Relaxed surfaces of CuI (F-43m)

Miller indices refer to the conventional cell with roughly a = 6.0 Å. A slab's termination, or an adsorbate's site, needn't be the most stable one. Unless it was free, the lattice is the bulk crystal's, which may come from another functional.

A (100) slab with I beyond the crystal's formula (4 Cu and 5 I atoms), relaxed in r2SCAN+rVV10:
9
Lattice="4.229 0 0 0 4.229 0 0 0 26.2415" pbc="T T F"
I 0 2.115 7.174
Cu 2.115 2.115 8.548
I 2.115 0 10.154
Cu 0 0 11.609
I 0 2.115 13.121
Cu 2.115 2.115 14.632
I 2.115 0 16.088
Cu 0 0 17.694
I 0 2.115 19.068

A (100) slab (10 Cu and 10 I atoms), relaxed in r2SCAN+rVV10:
20
Lattice="5.9807 0 0 0 5.9807 0 0 0 29.2318" pbc="T T F"
I 1.535 1.646 8.516
I 4.371 4.482 8.516
Cu 0.551 5.465 9.335
Cu 2.916 0.028 10.018
Cu 0.009 3.101 10.02
I 4.483 1.533 11.553
I 1.507 4.511 11.71
Cu 5.939 0.084 13.105
Cu 3.076 2.946 13.161
I 1.469 1.552 14.626
I 4.478 4.542 14.626
Cu 0.008 3.074 16.148
Cu 2.871 5.936 16.092
I 4.44 1.52 17.542
I 1.464 4.523 17.699
Cu 5.938 0.11 19.233
Cu 3.031 3.018 19.234
Cu 5.396 2.475 19.917
I 1.576 1.491 20.737
I 4.412 4.636 20.737

A (100) slab (10 Cu and 10 I atoms), relaxed in r2SCAN+rVV10:
20
Lattice="5.9807 0 0 0 5.9807 0 0 0 29.2318" pbc="T T F"
I 1.609 1.607 8.512
I 4.372 4.374 8.512
Cu 0 0 9.528
Cu 2.99 0 10.002
Cu 0 2.99 9.998
I 4.475 1.508 11.618
I 1.505 4.473 11.618
Cu 0 0 13.078
Cu 2.99 2.99 13.168
I 1.495 1.475 14.616
I 4.486 4.506 14.616
Cu 0 2.99 16.064
Cu 2.99 0 16.154
I 4.496 1.508 17.614
I 1.485 4.473 17.614
Cu 0 0 19.23
Cu 2.99 2.99 19.234
Cu 2.99 0 19.704
I 1.382 1.607 20.72
I 4.599 4.374 20.72
